Relaxed structures from a DFT study of Al substituting for Ti at the (131) twin boundary in C54 TiSi2

They can include metastable forms and reference structures, such as a clean host or a free molecule. Learned potentials proposed many of the starting structures, and made any amorphous part.

A slab (AlSi96Ti47), relaxed in r2SCAN with the first 24 atoms held:
144
Lattice="6.2638 7.4844 0 -3.5063 7.4844 0 0 0 38.73" pbc="T T F"
Si 1.315 4.378 17.936
Si 2.694 11.862 17.936
Ti 0.093 6.913 18.009
Ti 4.978 6.913 18.009
Si -1.007 9.375 18.069
Si 3.877 9.375 18.069
Si -2.359 6.437 18.291
Si 2.526 6.437 18.291
Si 0.026 1.689 18.4
Si 1.405 9.173 18.4
Ti -1.11 4.064 18.481
Ti 0.269 11.548 18.481
Ti 1.395 2.971 20.236
Si 0.334 5.364 20.227
Ti 2.774 10.455 20.236
Si 1.713 12.848 20.227
Si -0.907 8.068 20.274
Si 3.978 8.069 20.274
Si 0.205 0.783 20.758
Ti -2.143 5.876 20.789
Ti 2.742 5.876 20.789
Si 1.584 8.267 20.758
Si -1.062 3.403 20.951
Si 0.317 10.887 20.951
Si 1.093 1.936 6.495
Ti -0.034 4.476 6.538
Si -1.267 6.989 6.533
Si 3.618 6.989 6.533
Si 2.472 9.42 6.495
Ti 1.345 11.96 6.538
Si 1.173 6.691 7.026
Si 2.551 14.176 7.026
Si 2.394 4.012 7.104
Ti 0.053 9.142 7.095
Ti 4.938 9.142 7.096
Si 3.773 11.496 7.105
Si -1.223 5.549 8.695
Si 3.662 5.549 8.695
Si -0.027 2.968 8.813
Ti -2.409 7.976 8.79
Ti 2.476 7.976 8.79
Si 1.352 10.452 8.812
Ti 1.215 5.13 9.306
Si -1.108 10.135 9.293
Si 3.777 10.135 9.293
Ti 2.594 12.615 9.306
Si 0.037 7.598 9.369
Si 4.922 7.598 9.369
Si -0.063 1.495 11.052
Ti -1.227 3.973 11.074
Si -2.404 6.454 11.095
Si 2.482 6.454 11.095
Si 1.316 8.979 11.051
Ti 0.152 11.458 11.074
Si 0.042 6.115 11.611
Si 4.927 6.115 11.611
Ti -1.122 8.592 11.649
Ti 3.763 8.592 11.649
Si 1.215 3.589 11.653
Si 2.594 11.073 11.653
Si 2.49 4.988 13.308
Si 3.869 12.472 13.308
Ti 1.314 7.462 13.361
Ti 6.199 7.462 13.361
Si 0.15 9.936 13.394
Si 5.035 9.936 13.394
Si 1.216 2.11 13.899
Ti 0.051 4.591 13.93
Si 2.595 9.594 13.899
Ti 1.429 12.076 13.93
Si -1.127 7.067 13.966
Si 3.758 7.067 13.966
Ti 2.49 3.461 15.626
Si 0.143 8.467 15.631
Si 5.027 8.467 15.631
Ti 3.869 10.946 15.626
Si 1.339 5.949 15.657
Si 2.718 13.433 15.657
Si 0.044 3.076 16.224
Si -1.095 5.59 16.16
Si 3.79 5.59 16.16
Si 1.423 10.56 16.224
Ti -2.293 8.087 16.256
Ti 2.592 8.087 16.256
Ti 0.248 6.984 22.456
Ti 5.132 6.984 22.455
Si -0.93 9.443 22.499
Si 3.954 9.444 22.5
Si 1.446 4.513 22.566
Si 2.824 11.998 22.565
Ti 0.141 2.383 23.059
Si -1.003 4.839 23.056
Si 3.883 4.843 23.064
Si -2.202 7.375 23.12
Si 2.684 7.377 23.125
Ti 1.52 9.869 23.061
Ti 2.596 3.525 24.828
Si 1.423 5.994 24.788
Si 0.268 8.527 24.839
Si 5.149 8.534 24.844
Ti 3.973 11.014 24.825
Si 2.797 13.481 24.792
Si -2.182 8.86 25.333
Si 2.705 8.872 25.342
Si 0.153 3.907 25.403
Ti -1.023 6.39 25.37
Ti 3.862 6.398 25.384
Si 1.535 11.398 25.417
Si -1.119 2.522 27.067
Si -2.294 5.048 27.129
Si 2.596 5.043 27.126
Ti -3.464 7.52 27.087
Ti 1.436 7.521 27.076
Si 0.272 9.997 27.067
Ti 1.329 2.9 27.645
Si 0.149 5.387 27.62
Si -1.015 7.898 27.662
Si 3.87 7.924 27.693
Ti 2.707 10.398 27.68
Si 1.525 12.873 27.66
Si 0.056 1.606 29.445
Ti -1.114 4.085 29.434
Si -2.293 6.544 29.374
Si 2.607 6.556 29.375
Ti 0.267 11.538 29.441
Si 1.447 9.079 29.457
Si -0.99 9.294 29.78
Si 1.314 4.521 29.905
Ti 0.157 6.912 29.931
Ti 5.034 6.924 29.959
Si 3.897 9.402 29.953
Si 2.707 11.986 30.091
Si -0.035 2.935 31.585
Si 1.486 10.374 31.621
Ti -2.291 8.117 31.671
Ti 2.567 8.063 31.654
Si -1.158 5.661 31.78
Si 3.752 5.731 31.819
Al 2.475 3.349 31.93
Si 1.245 5.942 32.22
Si 4.983 8.342 32.297
Ti 3.875 10.932 32.255
Si 2.66 13.415 32.261
Si 0.128 8.173 32.378

A slab (AlSi96Ti47), relaxed in r2SCAN with the first 24 atoms held:
144
Lattice="6.2638 7.4844 0 -3.5063 7.4844 0 0 0 38.73" pbc="T T F"
Si 1.315 4.378 17.936
Si 2.694 11.862 17.936
Ti 0.093 6.913 18.009
Ti 4.978 6.913 18.009
Si -1.007 9.375 18.069
Si 3.877 9.375 18.069
Si -2.359 6.437 18.291
Si 2.526 6.437 18.291
Si 0.026 1.689 18.4
Si 1.405 9.173 18.4
Ti -1.11 4.064 18.481
Ti 0.269 11.548 18.481
Ti 1.395 2.971 20.236
Si 0.334 5.364 20.227
Ti 2.774 10.455 20.236
Si 1.713 12.848 20.227
Si -0.907 8.068 20.274
Si 3.978 8.069 20.274
Si 0.205 0.783 20.758
Ti -2.143 5.876 20.789
Ti 2.742 5.876 20.789
Si 1.584 8.267 20.758
Si -1.062 3.403 20.951
Si 0.317 10.887 20.951
Si 1.022 1.867 6.37
Si -1.404 6.91 6.392
Si 3.612 7.033 6.401
Ti -0.046 4.466 6.521
Si 2.395 9.544 6.506
Ti 1.283 11.924 6.519
Si 1.275 6.533 6.994
Si 2.459 14.171 7.009
Si 2.357 4.009 7.125
Ti 4.871 9.142 7.106
Si 3.743 11.518 7.117
Al -0.003 9.019 7.232
Si -1.232 5.592 8.638
Si 3.658 5.578 8.675
Si -0.056 2.965 8.789
Ti -2.416 7.973 8.757
Ti 2.453 7.996 8.757
Si 1.369 10.476 8.844
Ti 1.208 5.113 9.298
Si 3.77 10.156 9.301
Ti 2.593 12.637 9.307
Si 4.901 7.615 9.371
Si -1.18 10.142 9.391
Si 0.03 7.528 9.493
Si 1.313 9 11.044
Si -0.064 1.491 11.057
Ti -1.226 3.972 11.08
Si -2.406 6.452 11.097
Si 2.48 6.457 11.096
Ti 0.154 11.461 11.059
Si 0.038 6.108 11.622
Si 4.927 6.126 11.603
Ti 3.758 8.6 11.644
Si 1.213 3.586 11.666
Ti -1.12 8.584 11.657
Si 2.598 11.082 11.658
Si 2.491 4.99 13.307
Si 3.869 12.475 13.314
Ti 1.316 7.461 13.362
Ti 6.2 7.461 13.361
Si 0.146 9.937 13.398
Si 5.034 9.933 13.399
Si 1.217 2.107 13.904
Ti 0.051 4.59 13.932
Si 2.594 9.597 13.893
Ti 1.428 12.076 13.927
Si -1.127 7.069 13.969
Si 3.757 7.072 13.964
Ti 2.489 3.463 15.624
Si 0.143 8.467 15.632
Si 5.027 8.467 15.63
Ti 3.868 10.946 15.625
Si 1.338 5.949 15.659
Si 2.717 13.432 15.656
Si 0.043 3.074 16.228
Si -1.096 5.587 16.163
Si 3.789 5.591 16.159
Si 1.422 10.56 16.224
Ti -2.294 8.087 16.256
Ti 2.591 8.087 16.254
Ti 0.246 6.984 22.455
Ti 5.131 6.984 22.455
Si -0.931 9.443 22.499
Si 3.954 9.443 22.499
Si 1.446 4.513 22.565
Si 2.824 11.997 22.565
Ti 0.142 2.383 23.061
Si -1.003 4.841 23.062
Si 3.883 4.841 23.062
Si -2.202 7.376 23.123
Si 2.683 7.376 23.123
Ti 1.52 9.868 23.061
Ti 2.593 3.526 24.824
Si 1.421 5.994 24.792
Si 0.265 8.53 24.841
Si 5.15 8.53 24.841
Ti 3.972 11.01 24.824
Si 2.799 13.478 24.792
Si -2.18 8.864 25.34
Si 2.704 8.864 25.34
Si 0.152 3.91 25.411
Ti -1.022 6.393 25.377
Ti 3.863 6.393 25.377
Si 1.531 11.394 25.411
Si -1.116 2.518 27.072
Si -2.293 5.047 27.125
Si 2.592 5.047 27.125
Ti -3.457 7.523 27.082
Ti 1.428 7.523 27.082
Si 0.262 10.002 27.072
Si 0.148 5.388 27.642
Si 1.527 12.873 27.642
Ti 1.328 2.905 27.659
Si -1.017 7.915 27.688
Si 3.867 7.915 27.688
Ti 2.707 10.39 27.659
Si 0.065 1.583 29.441
Ti -1.116 4.065 29.435
Si -2.296 6.533 29.37
Si 2.589 6.533 29.37
Si 1.443 9.067 29.441
Ti 0.262 11.55 29.435
Ti 0.143 6.907 29.94
Ti 5.029 6.907 29.94
Si -0.98 9.385 29.92
Si 3.905 9.385 29.92
Si 1.331 4.483 30.039
Si 2.71 11.967 30.039
Si 0.064 2.946 31.633
Ti -2.28 8.081 31.645
Ti 2.605 8.081 31.645
Si 1.443 10.43 31.633
Si -1.159 5.634 31.717
Si 3.726 5.634 31.717
Ti 2.521 3.411 32.197
Si 1.283 5.927 32.205
Si 0.14 8.349 32.238
Si 5.025 8.349 32.238
Ti 3.9 10.896 32.197
Si 2.662 13.411 32.205
